Relaxed surfaces of BaRu2O6 (P-31m)

Miller indices refer to the conventional cell with roughly a = 5.2 Å, c = 5.6 Å. A slab's termination, or an adsorbate's site, needn't be the most stable one. Unless it was free, the lattice is the bulk crystal's, which may come from another functional.

A (10-11) slab (3 Ba, 18 O and 6 Ru atoms), relaxed in RPBE:
27
Lattice="5.3476 0 0 2.6738 7.3536 0 0 0 25.2599" pbc="T T F"
O 2.811 2.775 7.566
O 4.295 0.254 8.032
Ru 2.755 1.336 8.531
O 4.371 7.111 8.631
Ba 5.409 4.5 9.202
O 1.019 1.969 9.463
Ru 5.388 0.335 9.593
O 3.735 1.411 10.12
O 7.442 5.816 10.137
O 0.644 0.083 11.47
O 4.32 4.706 11.536
Ru 2.672 5.693 12.006
O 1.631 4.036 12.401
Ba 2.675 1.521 12.63
O 6.392 6.358 12.862
Ru 5.35 4.701 13.256
O 3.702 5.688 13.726
O 4.705 2.958 13.792
O 1.613 1.631 15.14
O 5.927 4.58 15.125
Ru 5.308 2.707 15.669
O 4.332 1.073 15.802
Ba 2.615 5.895 16.061
O 3.651 3.284 16.628
Ru 2.593 1.705 16.729
O 1.054 2.789 17.229
O 2.533 0.264 17.692

A (10-11) slab with H added as an adsorbate (6 Ba, 1 H, 36 O and 12 Ru atoms, net moment 3 μB), relaxed in RPBE with the first 28 atoms held:
55
Lattice="2.6738 7.3536 0 -10.6953 0 0 0 0 25.2599" pbc="T T F"
O -7.884 2.775 6.316
O -2.536 2.775 6.316
O -6.4 0.254 6.782
O -1.053 0.254 6.782
Ru -7.94 1.336 7.281
Ru -2.593 1.336 7.281
O -6.325 7.111 7.381
O -0.977 7.111 7.381
Ba -5.286 4.5 7.952
Ba 0.062 4.5 7.952
O -9.677 1.969 8.213
O -4.329 1.969 8.213
Ru -5.307 0.335 8.343
Ru 0.04 0.335 8.343
O -6.96 1.411 8.87
O -1.612 1.411 8.87
O -3.253 5.816 8.887
O 2.095 5.816 8.887
O -10.051 0.083 10.22
O -4.703 0.083 10.22
O -6.376 4.706 10.286
O -1.028 4.706 10.286
Ru -8.023 5.693 10.756
Ru -2.676 5.693 10.756
O -9.064 4.036 11.151
O -3.716 4.036 11.151
Ba -8.02 1.521 11.38
Ba -2.673 1.521 11.38
O -4.309 6.36 11.61
O 1.044 6.367 11.613
Ru -5.35 4.689 11.984
Ru 0.009 4.721 12.019
O -5.961 2.929 12.539
O -6.982 5.703 12.457
O -1.661 5.686 12.479
O -0.603 2.952 12.583
O -4.731 4.567 13.821
O -9.09 1.68 13.937
O 0.545 4.636 13.898
O -3.718 1.597 14.016
Ru -5.329 2.758 14.447
Ru -0.056 2.758 14.445
O -1.133 1.121 14.573
Ba -2.744 5.832 14.842
Ba -7.987 6.009 14.761
O -6.276 1.11 14.855
O -7.016 3.434 15.299
Ru -8.03 1.833 15.469
Ru -2.695 1.81 15.587
O -1.564 3.354 15.598
O -4.151 3.084 15.924
O -9.621 2.709 16.002
O -5.87 7.301 16.178
O -2.847 0.621 16.809
H -8.797 0.045 17.111

A (10-11) slab with H added as an adsorbate (6 Ba, 1 H, 36 O and 12 Ru atoms, net moment 1 μB), relaxed in RPBE with the first 28 atoms held:
55
Lattice="2.6738 7.3536 0 -10.6953 0 0 0 0 25.2599" pbc="T T F"
O -7.884 2.775 6.316
O -2.536 2.775 6.316
O -6.4 0.254 6.782
O -1.053 0.254 6.782
Ru -7.94 1.336 7.281
Ru -2.593 1.336 7.281
O -6.325 7.111 7.381
O -0.977 7.111 7.381
Ba -5.286 4.5 7.952
Ba 0.062 4.5 7.952
O -9.677 1.969 8.213
O -4.329 1.969 8.213
Ru -5.307 0.335 8.343
Ru 0.04 0.335 8.343
O -6.96 1.411 8.87
O -1.612 1.411 8.87
O -3.253 5.816 8.887
O 2.095 5.816 8.887
O -10.051 0.083 10.22
O -4.703 0.083 10.22
O -6.376 4.706 10.286
O -1.028 4.706 10.286
Ru -8.023 5.693 10.756
Ru -2.676 5.693 10.756
O -9.064 4.036 11.151
O -3.716 4.036 11.151
Ba -8.02 1.521 11.38
Ba -2.673 1.521 11.38
O -4.308 6.354 11.637
O 1.049 6.37 11.597
Ru -5.346 4.714 12.013
Ru 0.009 4.72 12.002
O -1.643 5.731 12.441
O -7 5.697 12.49
O -6.01 2.956 12.553
O -0.652 2.993 12.572
O -3.816 1.582 13.911
O -9.068 1.758 13.868
O -4.737 4.513 13.897
O 0.471 4.688 13.879
O -1.063 1.054 14.443
Ru -5.451 2.7 14.395
Ru -0.107 2.724 14.427
O -6.419 1.001 14.621
Ba -2.575 5.975 14.746
Ba -8.165 5.878 14.82
Ru -2.71 1.639 15.431
Ru -8.074 1.839 15.43
O -7.002 3.407 15.504
O -1.736 3.245 15.557
O 1.038 2.974 15.876
O -4.468 2.469 16.228
O -2.764 0.205 16.428
O -8.349 0.567 16.569
H -4.397 3.238 16.816

A (10-11) slab (6 Ba, 36 O and 12 Ru atoms), relaxed in RPBE with the first 28 atoms held:
54
Lattice="2.6738 7.3536 0 -10.6953 0 0 0 0 25.2599" pbc="T T F"
O -7.884 2.775 6.316
O -2.536 2.775 6.316
O -6.4 0.254 6.782
O -1.053 0.254 6.782
Ru -7.94 1.336 7.281
Ru -2.593 1.336 7.281
O -6.325 7.111 7.381
O -0.977 7.111 7.381
Ba -5.286 4.5 7.952
Ba 0.062 4.5 7.952
O -9.677 1.969 8.213
O -4.329 1.969 8.213
Ru -5.307 0.335 8.343
Ru 0.04 0.335 8.343
O -6.96 1.411 8.87
O -1.612 1.411 8.87
O -3.253 5.816 8.887
O 2.095 5.816 8.887
O -10.051 0.083 10.22
O -4.703 0.083 10.22
O -6.376 4.706 10.286
O -1.028 4.706 10.286
Ru -8.023 5.693 10.756
Ru -2.676 5.693 10.756
O -9.064 4.036 11.151
O -3.716 4.036 11.151
Ba -8.02 1.521 11.38
Ba -2.673 1.521 11.38
O -4.312 6.357 11.595
O 1.044 6.366 11.604
Ru -5.346 4.7 12.007
Ru 0.008 4.717 12.011
O -6.989 5.682 12.486
O -1.661 5.695 12.466
O -5.973 2.952 12.561
O -0.609 2.96 12.604
O -9.002 1.739 13.88
O -3.638 1.659 13.903
O -4.69 4.565 13.856
O 0.499 4.684 13.883
Ru -5.285 2.737 14.441
Ru -0.028 2.722 14.446
O -0.949 1.044 14.607
O -6.221 1.067 14.688
Ba -8.112 5.834 14.845
Ba -2.581 5.862 14.868
Ru -8.001 1.832 15.436
O -6.913 3.393 15.421
Ru -2.647 1.73 15.505
O -1.532 3.252 15.664
O -9.506 2.997 15.881
O -4.179 2.89 15.966
O -2.847 0.343 16.528
O -8.198 0.482 16.499

A (10-11) slab with CH3 added as an adsorbate (6 Ba, 1 C, 3 H, 36 O and 12 Ru atoms, net moment 1 μB), relaxed in RPBE with the first 28 atoms held:
58
Lattice="2.6738 7.3536 0 -10.6953 0 0 0 0 25.2599" pbc="T T F"
O -7.884 2.775 6.316
O -2.536 2.775 6.316
O -6.4 0.254 6.782
O -1.053 0.254 6.782
Ru -7.94 1.336 7.281
Ru -2.593 1.336 7.281
O -6.325 7.111 7.381
O -0.977 7.111 7.381
Ba -5.286 4.5 7.952
Ba 0.062 4.5 7.952
O -9.677 1.969 8.213
O -4.329 1.969 8.213
Ru -5.307 0.335 8.343
Ru 0.04 0.335 8.343
O -6.96 1.411 8.87
O -1.612 1.411 8.87
O -3.253 5.816 8.887
O 2.095 5.816 8.887
O -10.051 0.083 10.22
O -4.703 0.083 10.22
O -6.376 4.706 10.286
O -1.028 4.706 10.286
Ru -8.023 5.693 10.756
Ru -2.676 5.693 10.756
O -9.064 4.036 11.151
O -3.716 4.036 11.151
Ba -8.02 1.521 11.38
Ba -2.673 1.521 11.38
O 1.051 6.362 11.614
O -4.292 6.359 11.661
Ru -5.351 4.707 12.005
Ru 0.002 4.703 11.992
O -5.997 2.948 12.505
O -0.687 2.977 12.491
O -7.001 5.698 12.48
O -1.633 5.71 12.456
O -3.926 1.48 13.947
O -9.229 1.599 13.865
O -4.796 4.509 13.9
O 0.532 4.569 13.88
O -1.208 1.081 14.371
Ru -5.493 2.681 14.371
Ru -0.156 2.714 14.384
O -6.555 1.058 14.472
Ba -8.169 5.97 14.749
Ba -2.796 6.05 14.66
O -1.848 3.273 15.343
Ru -2.796 1.649 15.438
Ru -8.21 1.736 15.427
O -7.16 3.303 15.389
O 0.849 2.707 15.975
O -4.54 2.478 16.223
O -2.724 0.3 16.537
O -8.245 0.389 16.526
H -3.797 4.101 17.33
C -4.584 3.326 17.369
H -5.569 3.807 17.437
H -4.412 2.717 18.271

A (10-11) slab (6 Ba, 36 O and 12 Ru atoms), relaxed in RPBE with the first 28 atoms held:
54
Lattice="2.6738 7.3536 0 -10.6953 0 0 0 0 25.2599" pbc="T T F"
O -7.884 2.775 6.316
O -2.536 2.775 6.316
O -6.4 0.254 6.782
O -1.053 0.254 6.782
Ru -7.94 1.336 7.281
Ru -2.593 1.336 7.281
O -6.325 7.111 7.381
O -0.977 7.111 7.381
Ba -5.286 4.5 7.952
Ba 0.062 4.5 7.952
O -9.677 1.969 8.213
O -4.329 1.969 8.213
Ru -5.307 0.335 8.343
Ru 0.04 0.335 8.343
O -6.96 1.411 8.87
O -1.612 1.411 8.87
O -3.253 5.816 8.887
O 2.095 5.816 8.887
O -10.051 0.083 10.22
O -4.703 0.083 10.22
O -6.376 4.706 10.286
O -1.028 4.706 10.286
Ru -8.023 5.693 10.756
Ru -2.676 5.693 10.756
O -9.064 4.036 11.151
O -3.716 4.036 11.151
Ba -8.02 1.521 11.38
Ba -2.673 1.521 11.38
O -4.304 6.359 11.611
O 1.044 6.36 11.61
Ru -5.345 4.7 12.005
Ru 0.003 4.702 12.005
O -5.989 2.956 12.542
O -0.643 2.959 12.543
O -6.992 5.688 12.476
O -1.645 5.689 12.475
O -9.084 1.623 13.896
O -3.736 1.615 13.901
O -4.765 4.577 13.872
O 0.583 4.58 13.872
Ru -5.386 2.706 14.421
Ru -0.039 2.709 14.419
O -6.367 1.076 14.553
O -1.022 1.078 14.552
Ba -8.08 5.896 14.808
Ba -2.733 5.895 14.808
O -7.044 3.289 15.381
O -1.696 3.293 15.383
Ru -8.103 1.71 15.484
Ru -2.752 1.713 15.488
O -9.644 2.792 15.98
O -4.294 2.795 15.98
O -8.162 0.278 16.457
O -2.808 0.288 16.472
